Relaxed crystal structures

Zr5AlSn2 (I4/mcm), relaxed in r2SCAN:
{"group": "I4/mcm", "cell": {"a": 11.233, "c": 5.538}, "sites": [["Zr", "4b", 0, 0.5, 0.25], ["Zr", "16k", 0.077, 0.2146, 0], ["Al", "4a", 0, 0, 0.25], ["Sn", "8h", 0.1637, 0.6637, 0]]}

Zr5VSb2 (I4/mcm), relaxed in r2SCAN:
{"group": "I4/mcm", "cell": {"a": 11.167, "c": 5.581}, "sites": [["Zr", "4b", 0, 0.5, 0.25], ["Zr", "16k", 0.0752, 0.2071, 0], ["V", "4a", 0, 0, 0.25], ["Sb", "8h", 0.1621, 0.6621, 0]]}

Ti5MnSb2 (I4/mcm), relaxed in r2SCAN:
{"group": "I4/mcm", "cell": {"a": 10.463, "c": 5.168}, "sites": [["Ti", "4b", 0, 0.5, 0.25], ["Ti", "16k", 0.0724, 0.2061, 0], ["Mn", "4a", 0, 0, 0.25], ["Sb", "8h", 0.1632, 0.6632, 0]]}
